Relaxed structures: F-43m CuBr(110) on R-3c RhF3(10-14)

3 cells of CuBr(110) on 2 of RhF3(10-14), with [1-1-2] along [20-2-1]; the film is strained by +4.3% and −0.7% in the plane and −2.3% along its normal. The learned potential PET-MAD placed the film on the substrate, for up to three pairs of terminations. DFT then relaxed up to 6 Å on each side of the interface, with the rest of the substrate held and the rest of the film rigid, and the same atoms of each slab alone.

The interface (36 Br, 36 Cu, 108 F and 36 Rh atoms), relaxed in r2SCAN+rVV10:
216
Lattice="0 7.1814 0 -9.6742 0 0 0 0 60.48" pbc="T T F"
F -6.217 3.339 7.345
F -1.38 3.339 7.345
F -8.301 6.931 7.346
F -3.464 6.931 7.346
F -5.679 0.888 8.345
F -0.842 0.888 8.345
F -8.834 4.48 8.353
F -3.997 4.48 8.353
Rh -4.848 2.695 8.452
Rh -0.011 2.695 8.452
Rh -9.669 6.284 8.452
Rh -4.832 6.284 8.452
F -8.051 1.928 9.361
F -3.214 1.928 9.361
F -6.466 5.518 9.36
F -1.629 5.518 9.36
F -5.624 3.053 10.215
F -0.787 3.053 10.215
F -8.892 6.637 10.216
F -4.055 6.637 10.216
F -6.425 0.527 11.094
F -1.588 0.527 11.094
Rh -7.249 2.324 11.105
Rh -2.412 2.324 11.105
F -8.089 4.117 11.094
F -3.252 4.117 11.094
Rh -7.265 5.914 11.104
Rh -2.427 5.914 11.104
F -8.873 1.615 11.985
F -4.035 1.615 11.985
F -5.639 5.208 11.985
F -0.802 5.208 11.985
F -6.464 2.725 12.892
F -1.627 2.725 12.892
F -8.047 6.316 12.892
F -3.21 6.316 12.892
F -5.673 0.201 13.754
F -0.836 0.201 13.754
Rh -4.837 1.996 13.754
Rh 0 1.996 13.754
F -8.838 3.792 13.754
F -4.001 3.792 13.754
Rh -4.837 5.587 13.754
Rh 0 5.587 13.754
F -8.047 1.267 14.616
F -3.21 1.267 14.616
F -6.464 4.858 14.616
F -1.627 4.858 14.616
F -5.629 2.393 15.525
F -0.791 2.393 15.525
F -8.883 5.983 15.525
F -4.046 5.983 15.525
Rh -7.256 1.663 16.387
Rh -2.418 1.663 16.387
F -8.091 3.459 16.387
F -3.254 3.459 16.387
Rh -7.256 5.254 16.387
Rh -2.418 5.254 16.387
F -6.42 7.05 16.387
F -1.583 7.05 16.387
F -8.883 0.934 17.249
F -4.046 0.934 17.249
F -5.629 4.525 17.249
F -0.791 4.525 17.249
F -6.464 2.06 18.159
F -1.627 2.06 18.159
F -8.047 5.651 18.159
F -3.21 5.651 18.159
Rh -4.837 1.331 19.02
Rh 0 1.331 19.02
F -8.838 3.126 19.02
F -4.001 3.126 19.02
Rh -4.837 4.922 19.02
Rh 0 4.922 19.02
F -5.673 6.717 19.02
F -0.836 6.717 19.02
F -8.047 0.602 19.882
F -3.21 0.602 19.882
F -6.464 4.192 19.882
F -1.627 4.192 19.882
F -5.629 1.727 20.792
F -0.791 1.727 20.792
F -8.883 5.318 20.792
F -4.046 5.318 20.792
Rh -7.256 0.998 21.653
Rh -2.418 0.998 21.653
F -8.091 2.793 21.653
F -3.254 2.793 21.653
Rh -7.256 4.589 21.653
Rh -2.418 4.589 21.653
F -6.42 6.384 21.653
F -1.583 6.384 21.653
F -8.883 0.269 22.515
F -4.046 0.269 22.515
F -5.629 3.86 22.515
F -0.791 3.86 22.515
F -6.464 1.395 23.425
F -1.627 1.395 23.425
F -8.047 4.985 23.425
F -3.21 4.985 23.425
Rh -4.837 0.665 24.286
Rh 0 0.665 24.286
F -8.838 2.461 24.286
F -4.001 2.461 24.286
Rh -4.837 4.256 24.286
Rh 0 4.256 24.286
F -5.673 6.052 24.286
F -0.836 6.052 24.286
F -6.464 3.527 25.148
F -1.627 3.527 25.148
F -8.047 7.118 25.148
F -3.21 7.118 25.148
F -4.019 4.639 26.04
F -5.636 1.038 26.051
F -0.789 1.063 26.059
F -8.897 4.653 26.064
Rh -7.269 0.339 26.922
Rh -2.412 0.306 26.922
F -8.084 2.146 26.939
F -3.242 2.103 26.902
Rh -7.253 3.945 26.899
Rh -2.414 3.902 26.94
F -6.425 5.733 26.916
F -1.573 5.695 26.956
F -5.575 3.25 27.669
F -3.994 6.674 27.73
F -0.819 3.239 27.891
F -8.88 6.902 27.893
F -8.025 4.428 28.645
F -6.452 0.66 28.669
F -1.672 0.728 28.724
F -3.213 4.225 28.74
F -4.033 1.601 29.402
Rh -4.875 3.398 29.518
F -8.86 2.008 29.638
Rh -9.64 3.821 29.625
Rh -4.905 6.99 29.573
Rh -0.007 0.219 29.682
F -5.74 5.189 29.726
F -0.831 5.598 29.67
F -6.535 2.634 30.164
F -3.374 6.214 30.638
F -1.527 3.352 30.713
F -8.01 6.986 30.73
Cu -6.312 0.01 31.636
Br -8.514 4.371 31.733
Cu -2.287 4.97 31.744
Cu -3.748 0.763 31.835
Br -1.132 0.543 31.882
Cu -7.161 2.296 31.917
Br -4.294 3.115 31.896
Cu -0.099 2.52 32.768
Br -4.851 6.669 33.634
Br -7.84 1.399 33.922
Br -1.489 4.228 33.945
Cu -3.872 4.52 33.868
Cu -7.293 3.088 35.539
Cu -3.939 0.723 35.644
Br -1.54 0.663 35.585
Br -4.788 3.024 35.607
Br -7.908 5.37 35.593
Cu -0.605 5.66 35.774
Br -7.993 1.792 37.548
Cu -0.762 1.866 37.549
Br -1.543 4.186 37.548
Cu -3.987 4.26 37.549
Br -4.768 6.58 37.548
Cu -7.211 6.654 37.549
Br -1.543 0.595 39.492
Cu -3.987 0.669 39.492
Br -4.768 2.989 39.492
Cu -7.211 3.063 39.492
Br -7.993 5.383 39.492
Cu -0.762 5.457 39.492
Br -7.993 1.792 41.435
Cu -0.762 1.866 41.435
Br -1.543 4.186 41.435
Cu -3.987 4.26 41.435
Br -4.768 6.58 41.435
Cu -7.211 6.654 41.435
Br -1.543 0.595 43.379
Cu -3.987 0.669 43.379
Br -4.768 2.989 43.379
Cu -7.211 3.063 43.379
Br -7.993 5.383 43.379
Cu -0.762 5.457 43.379
Br -7.993 1.792 45.322
Cu -0.762 1.866 45.322
Br -1.543 4.186 45.322
Cu -3.987 4.26 45.322
Br -4.768 6.58 45.322
Cu -7.211 6.654 45.322
Br -1.543 0.595 47.266
Cu -3.987 0.669 47.266
Br -4.768 2.989 47.266
Cu -7.211 3.063 47.266
Br -7.993 5.383 47.266
Cu -0.762 5.457 47.266
Br -8.072 1.684 49.086
Br -1.623 4.078 49.086
Br -4.847 6.472 49.086
Cu -0.781 1.778 49.445
Cu -4.005 4.172 49.445
Cu -7.23 6.566 49.445
Br -1.955 0.472 51.084
Br -5.18 2.866 51.084
Br -8.404 5.259 51.084
Cu -4.577 0.527 51.219
Cu -7.801 2.921 51.219
Cu -1.352 5.314 51.219
Cu -0.438 2.112 52.014
Cu -3.662 4.506 52.014
Cu -6.887 6.9 52.014
Br -8.083 1.494 53.11
Br -1.634 3.888 53.11
Br -4.858 6.282 53.11

The strained slab of F-43m CuBr(110) alone (36 Br and 36 Cu atoms), relaxed in r2SCAN+rVV10:
72
Lattice="0 7.1814 0 -9.6742 0 0 0 0 34.56" pbc="T T F"
Br -1.645 0.326 6.578
Br -4.869 2.72 6.578
Br -8.095 5.114 6.577
Cu -3.678 0.938 7.668
Cu -6.902 3.332 7.669
Cu -0.453 5.726 7.668
Cu -1.37 1.75 8.474
Cu -4.594 4.143 8.474
Cu -7.819 6.537 8.474
Br -8.416 1.695 8.604
Br -1.966 4.088 8.604
Br -5.191 6.482 8.604
Cu -4.014 0.606 10.241
Cu -7.239 2.999 10.241
Cu -0.79 5.393 10.241
Br -1.631 0.513 10.602
Br -4.855 2.906 10.602
Br -8.08 5.3 10.602
Br -8.004 1.822 12.422
Cu -0.773 1.896 12.422
Br -1.554 4.215 12.422
Cu -3.997 4.29 12.422
Br -4.779 6.609 12.422
Cu -7.222 6.683 12.422
Br -1.554 0.625 14.365
Cu -3.997 0.699 14.365
Br -4.779 3.018 14.365
Cu -7.222 3.093 14.365
Br -8.004 5.412 14.365
Cu -0.773 5.487 14.365
Br -8.004 1.822 16.308
Cu -0.773 1.896 16.308
Br -1.554 4.215 16.308
Cu -3.997 4.29 16.308
Br -4.779 6.609 16.308
Cu -7.222 6.683 16.308
Br -1.554 0.625 18.252
Cu -3.997 0.699 18.252
Br -4.779 3.018 18.252
Cu -7.222 3.093 18.252
Br -8.004 5.412 18.252
Cu -0.773 5.487 18.252
Br -8.004 1.822 20.195
Cu -0.773 1.896 20.195
Br -1.554 4.215 20.195
Cu -3.997 4.29 20.195
Br -4.779 6.609 20.195
Cu -7.222 6.683 20.195
Br -1.554 0.625 22.139
Cu -3.997 0.699 22.139
Br -4.779 3.018 22.139
Cu -7.222 3.093 22.139
Br -8.004 5.412 22.139
Cu -0.773 5.487 22.139
Br -8.083 1.714 23.959
Br -1.633 4.108 23.959
Br -4.858 6.502 23.959
Cu -0.791 1.808 24.318
Cu -4.016 4.202 24.318
Cu -7.241 6.595 24.318
Br -1.966 0.501 25.957
Br -5.19 2.895 25.957
Br -8.415 5.289 25.957
Cu -4.588 0.556 26.092
Cu -7.812 2.95 26.092
Cu -1.363 5.344 26.092
Cu -0.448 2.142 26.887
Cu -3.673 4.536 26.887
Cu -6.898 6.929 26.887
Br -8.094 1.524 27.983
Br -1.645 3.917 27.983
Br -4.869 6.311 27.983

The interface (36 Br, 36 Cu, 108 F and 36 Rh atoms), relaxed in r2SCAN+rVV10:
216
Lattice="0 7.1814 0 -9.6742 0 0 0 0 60.48" pbc="T T F"
F -8.98 2.489 6.966
F -4.143 2.489 6.966
F -8.193 6.884 7.68
F -3.356 6.884 7.68
F -5.652 0.888 8.616
F -0.815 0.888 8.616
F -8.821 4.483 8.635
F -3.984 4.483 8.635
Rh -9.645 2.668 8.693
Rh -4.808 2.668 8.693
Rh -9.628 6.296 8.72
Rh -4.791 6.296 8.72
F -8.016 2.009 9.565
F -3.179 2.009 9.565
F -6.452 5.536 9.611
F -1.615 5.536 9.611
F -5.64 3.061 10.511
F -0.803 3.061 10.511
F -8.878 6.673 10.486
F -4.041 6.673 10.486
F -6.428 0.551 11.342
F -1.591 0.551 11.342
Rh -7.258 2.352 11.376
Rh -2.421 2.352 11.376
F -8.089 4.142 11.374
F -3.252 4.142 11.374
Rh -7.255 5.931 11.363
Rh -2.418 5.931 11.363
F -8.883 1.61 12.241
F -4.045 1.61 12.241
F -5.633 5.216 12.241
F -0.796 5.216 12.241
F -6.464 2.725 13.149
F -1.627 2.725 13.149
F -8.047 6.316 13.149
F -3.21 6.316 13.149
F -5.673 0.201 14.011
F -0.836 0.201 14.011
Rh -4.837 1.996 14.011
Rh 0 1.996 14.011
F -8.838 3.792 14.011
F -4.001 3.792 14.011
Rh -4.837 5.587 14.011
Rh 0 5.587 14.011
F -8.047 1.267 14.873
F -3.21 1.267 14.873
F -6.464 4.858 14.873
F -1.627 4.858 14.873
F -5.629 2.393 15.782
F -0.791 2.393 15.782
F -8.883 5.983 15.782
F -4.046 5.983 15.782
Rh -7.256 1.663 16.644
Rh -2.418 1.663 16.644
F -8.091 3.459 16.644
F -3.254 3.459 16.644
Rh -7.256 5.254 16.644
Rh -2.418 5.254 16.644
F -6.42 7.05 16.644
F -1.583 7.05 16.644
F -8.883 0.934 17.506
F -4.046 0.934 17.506
F -5.629 4.525 17.506
F -0.791 4.525 17.506
F -6.464 2.06 18.416
F -1.627 2.06 18.416
F -8.047 5.651 18.416
F -3.21 5.651 18.416
Rh -4.837 1.331 19.277
Rh 0 1.331 19.277
F -8.838 3.126 19.277
F -4.001 3.126 19.277
Rh -4.837 4.922 19.277
Rh 0 4.922 19.277
F -5.673 6.717 19.277
F -0.836 6.717 19.277
F -8.047 0.602 20.139
F -3.21 0.602 20.139
F -6.464 4.192 20.139
F -1.627 4.192 20.139
F -5.629 1.727 21.049
F -0.791 1.727 21.049
F -8.883 5.318 21.049
F -4.046 5.318 21.049
Rh -7.256 0.998 21.91
Rh -2.418 0.998 21.91
F -8.091 2.793 21.91
F -3.254 2.793 21.91
Rh -7.256 4.589 21.91
Rh -2.418 4.589 21.91
F -6.42 6.384 21.91
F -1.583 6.384 21.91
F -8.883 0.269 22.772
F -4.046 0.269 22.772
F -5.629 3.86 22.772
F -0.791 3.86 22.772
F -6.464 1.395 23.682
F -1.627 1.395 23.682
F -8.047 4.985 23.682
F -3.21 4.985 23.682
Rh -4.837 0.665 24.543
Rh 0 0.665 24.543
F -8.838 2.461 24.543
F -4.001 2.461 24.543
Rh -4.837 4.256 24.543
Rh 0 4.256 24.543
F -5.673 6.052 24.543
F -0.836 6.052 24.543
F -6.464 3.527 25.405
F -1.627 3.527 25.405
F -8.047 7.118 25.405
F -3.21 7.118 25.405
F -5.609 1.052 26.321
F -0.846 1.052 26.301
F -8.899 4.628 26.322
F -4.025 4.664 26.303
Rh -7.266 0.356 27.146
F -8.091 2.148 27.144
Rh -2.443 0.312 27.223
F -3.269 2.111 27.215
Rh -7.24 3.934 27.152
Rh -2.43 3.907 27.203
F -6.427 5.741 27.202
F -1.601 5.701 27.198
F -8.932 6.847 27.935
F -5.59 3.297 28.015
F -0.858 3.125 28.13
F -4.019 6.761 28.213
F -6.482 0.858 28.876
F -7.979 4.225 28.93
F -1.653 0.65 29.031
F -3.221 4.31 28.979
F -0.774 5.299 29.727
F -4.117 1.902 29.827
Rh -9.609 7.084 29.805
Rh -4.963 0.141 29.917
F -8.763 1.703 29.923
Rh -9.601 3.501 29.863
Rh -5.026 3.67 29.883
F -5.789 5.497 30.032
F -7.955 6.35 30.482
F -3.48 6.76 31.107
Cu -2.646 5.091 31.178
Br -1.789 2.976 31.385
F -8.468 3.755 31.477
F -4.59 3.948 31.842
Br -6.229 1.217 31.854
Cu -7.476 5.39 32.112
Br -0.452 7.07 32.188
Cu -8.545 1.676 32.549
Cu -4.182 2.469 33.026
Cu -1.889 2.966 33.911
Cu -5.501 0.614 34.088
Br -6.32 5.482 34.1
Br -3.035 0.737 34.242
Br -9.189 3.148 34.311
Cu -5.149 3.688 35.11
Br -2.909 4.197 35.875
Br -9.419 6.497 35.949
Cu -8.828 1.575 36.053
Br -6.279 1.8 36.054
Cu -2.11 6.484 36.135
Cu -5.432 0.563 37.952
Br -2.989 0.637 37.952
Br -9.438 3.031 37.952
Cu -2.207 2.957 37.952
Cu -8.657 5.351 37.952
Br -6.214 5.425 37.952
Cu -8.657 1.76 39.896
Br -6.214 1.834 39.896
Cu -5.432 4.154 39.896
Br -2.989 4.228 39.896
Cu -2.207 6.548 39.896
Br -9.438 6.622 39.896
Cu -5.432 0.563 41.839
Br -2.989 0.637 41.839
Br -9.438 3.031 41.839
Cu -2.207 2.957 41.839
Cu -8.657 5.351 41.839
Br -6.214 5.425 41.839
Cu -8.657 1.76 43.783
Br -6.214 1.834 43.783
Cu -5.432 4.154 43.783
Br -2.989 4.228 43.783
Cu -2.207 6.548 43.783
Br -9.438 6.622 43.783
Cu -5.432 0.563 45.726
Br -2.989 0.637 45.726
Br -9.438 3.031 45.726
Cu -2.207 2.957 45.726
Cu -8.657 5.351 45.726
Br -6.214 5.425 45.726
Cu -8.657 1.76 47.669
Br -6.214 1.834 47.669
Cu -5.432 4.154 47.669
Br -2.989 4.228 47.669
Cu -2.207 6.548 47.669
Br -9.438 6.622 47.669
Br -3.068 0.745 49.489
Br -9.518 3.139 49.489
Br -6.293 5.533 49.489
Cu -5.451 0.651 49.848
Cu -2.226 3.045 49.848
Cu -8.676 5.439 49.848
Br -6.625 1.957 51.488
Br -3.401 4.351 51.488
Br -0.176 6.745 51.488
Cu -9.247 1.902 51.623
Cu -6.022 4.296 51.623
Cu -2.798 6.69 51.623
Cu -5.108 0.317 52.418
Cu -1.883 2.711 52.418
Cu -8.333 5.105 52.418
Br -3.079 0.935 53.514
Br -9.529 3.329 53.514
Br -6.304 5.723 53.514

The interface (36 Br, 36 Cu, 108 F and 36 Rh atoms), relaxed in r2SCAN+rVV10:
216
Lattice="0 7.1814 0 -9.6742 0 0 0 0 60.48" pbc="T T F"
F -8.889 2.162 6.909
F -4.052 2.162 6.909
F -5.661 5.749 6.918
F -0.824 5.749 6.918
F -5.69 0.779 8.507
F -0.853 0.779 8.507
F -8.835 4.372 8.505
F -3.998 4.372 8.505
Rh -4.855 6.154 8.548
Rh -0.018 6.154 8.548
Rh -9.668 2.562 8.552
Rh -4.83 2.562 8.552
F -8.031 1.957 9.447
F -3.194 1.957 9.447
F -6.481 5.538 9.451
F -1.644 5.538 9.451
F -5.685 3.077 10.331
F -0.848 3.077 10.331
F -8.825 6.67 10.325
F -3.988 6.67 10.325
F -6.422 0.557 11.234
F -1.585 0.557 11.234
Rh -7.266 2.35 11.244
Rh -2.43 2.35 11.244
F -8.091 4.148 11.23
F -3.254 4.148 11.23
Rh -7.247 5.941 11.243
Rh -2.409 5.941 11.243
F -8.887 1.609 12.109
F -4.05 1.609 12.109
F -5.626 5.204 12.109
F -0.789 5.204 12.109
F -6.464 2.725 13.014
F -1.627 2.725 13.014
F -8.047 6.316 13.014
F -3.21 6.316 13.014
F -5.673 0.201 13.875
F -0.836 0.201 13.875
Rh -4.837 1.996 13.875
Rh 0 1.996 13.875
F -8.838 3.792 13.875
F -4.001 3.792 13.875
Rh -4.837 5.587 13.875
Rh 0 5.587 13.875
F -8.047 1.267 14.737
F -3.21 1.267 14.737
F -6.464 4.858 14.737
F -1.627 4.858 14.737
F -5.629 2.393 15.647
F -0.791 2.393 15.647
F -8.883 5.983 15.647
F -4.046 5.983 15.647
Rh -7.256 1.663 16.508
Rh -2.418 1.663 16.508
F -8.091 3.459 16.508
F -3.254 3.459 16.508
Rh -7.256 5.254 16.508
Rh -2.418 5.254 16.508
F -6.42 7.05 16.508
F -1.583 7.05 16.508
F -8.883 0.934 17.37
F -4.046 0.934 17.37
F -5.629 4.525 17.37
F -0.791 4.525 17.37
F -6.464 2.06 18.28
F -1.627 2.06 18.28
F -8.047 5.651 18.28
F -3.21 5.651 18.28
Rh -4.837 1.331 19.141
Rh 0 1.331 19.141
F -8.838 3.126 19.141
F -4.001 3.126 19.141
Rh -4.837 4.922 19.141
Rh 0 4.922 19.141
F -5.673 6.717 19.141
F -0.836 6.717 19.141
F -8.047 0.602 20.003
F -3.21 0.602 20.003
F -6.464 4.192 20.003
F -1.627 4.192 20.003
F -5.629 1.727 20.913
F -0.791 1.727 20.913
F -8.883 5.318 20.913
F -4.046 5.318 20.913
Rh -7.256 0.998 21.775
Rh -2.418 0.998 21.775
F -8.091 2.793 21.775
F -3.254 2.793 21.775
Rh -7.256 4.589 21.775
Rh -2.418 4.589 21.775
F -6.42 6.384 21.775
F -1.583 6.384 21.775
F -8.883 0.269 22.636
F -4.046 0.269 22.636
F -5.629 3.86 22.636
F -0.791 3.86 22.636
F -6.464 1.395 23.546
F -1.627 1.395 23.546
F -8.047 4.985 23.546
F -3.21 4.985 23.546
Rh -4.837 0.665 24.408
Rh 0 0.665 24.408
F -8.838 2.461 24.408
F -4.001 2.461 24.408
Rh -4.837 4.256 24.408
Rh 0 4.256 24.408
F -5.673 6.052 24.408
F -0.836 6.052 24.408
F -6.464 3.527 25.269
F -1.627 3.527 25.269
F -8.047 7.118 25.269
F -3.21 7.118 25.269
F -5.593 1.055 26.189
F -0.829 1.054 26.165
F -8.916 4.638 26.185
F -3.996 4.644 26.163
Rh -7.252 0.358 27.002
F -8.081 2.158 27.025
Rh -7.253 3.958 27.006
F -6.418 5.75 27.023
Rh -2.399 0.268 27.087
F -3.235 2.066 27.057
Rh -2.414 3.865 27.08
F -1.572 5.655 27.091
F -5.588 3.311 27.81
F -8.918 6.841 27.783
F -0.844 3.107 28.03
F -3.96 6.668 28.055
F -6.457 0.744 28.753
F -8.021 4.347 28.767
F -1.564 0.578 28.865
F -3.197 4.217 28.884
F -4.033 1.83 29.587
F -8.653 1.758 29.749
Rh -4.926 3.596 29.666
Rh -9.441 7.113 29.674
Rh -4.858 0.059 29.759
Rh -9.574 3.529 29.762
F -0.688 5.338 29.786
F -5.722 5.431 29.84
F -5.832 0.847 31.295
F -8.499 3.935 31.347
Br -3.092 6.712 31.37
Br -1.476 2.847 31.521
F -4.372 3.547 31.518
F -9.592 0.007 31.66
Cu -3.704 1.702 32.398
Cu -9.37 1.839 32.655
Cu -9.029 5.377 32.67
Br -6.612 5.416 32.855
Cu -5.736 0.398 33.288
Cu -3.413 6.703 33.711
Br -7.602 1.675 34.205
Br -1.035 5.893 34.243
Br -3.972 3.121 34.316
Cu -6.266 3.727 34.491
Cu -6.627 7.116 35.69
Cu -0.237 4.471 35.993
Br -4.179 6.916 36.012
Br -0.842 2.17 36.088
Cu -3.199 1.965 36.29
Br -7.464 4.837 36.313
Br -7.347 1.03 38.031
Cu -0.116 0.956 38.032
Cu -6.566 3.35 38.032
Br -4.122 3.424 38.031
Cu -3.341 5.744 38.032
Br -0.897 5.818 38.031
Cu -3.341 2.153 39.975
Br -0.897 2.227 39.975
Cu -0.116 4.547 39.975
Br -7.347 4.621 39.975
Cu -6.566 6.941 39.975
Br -4.122 7.015 39.975
Br -7.347 1.03 41.918
Cu -0.116 0.956 41.918
Cu -6.566 3.35 41.918
Br -4.122 3.424 41.918
Cu -3.341 5.744 41.918
Br -0.897 5.818 41.918
Cu -3.341 2.153 43.862
Br -0.897 2.227 43.861
Cu -0.116 4.547 43.862
Br -7.347 4.621 43.861
Cu -6.566 6.941 43.862
Br -4.122 7.015 43.861
Br -7.347 1.03 45.805
Cu -0.116 0.956 45.805
Cu -6.566 3.35 45.805
Br -4.122 3.424 45.805
Cu -3.341 5.744 45.805
Br -0.897 5.818 45.805
Cu -3.341 2.153 47.748
Br -0.897 2.227 47.748
Cu -0.116 4.547 47.748
Br -7.347 4.621 47.748
Cu -6.566 6.941 47.748
Br -4.122 7.015 47.748
Br -7.426 1.138 49.568
Br -4.202 3.532 49.568
Br -0.977 5.926 49.568
Cu -0.135 1.044 49.927
Cu -6.584 3.438 49.927
Cu -3.36 5.832 49.927
Br -1.309 2.351 51.567
Br -7.759 4.744 51.567
Br -4.534 7.138 51.567
Cu -3.931 2.296 51.702
Cu -0.706 4.689 51.702
Cu -7.156 7.083 51.702
Cu -9.466 0.71 52.497
Cu -6.241 3.104 52.497
Cu -3.017 5.498 52.497
Br -7.437 1.328 53.593
Br -4.213 3.722 53.593
Br -0.988 6.116 53.593
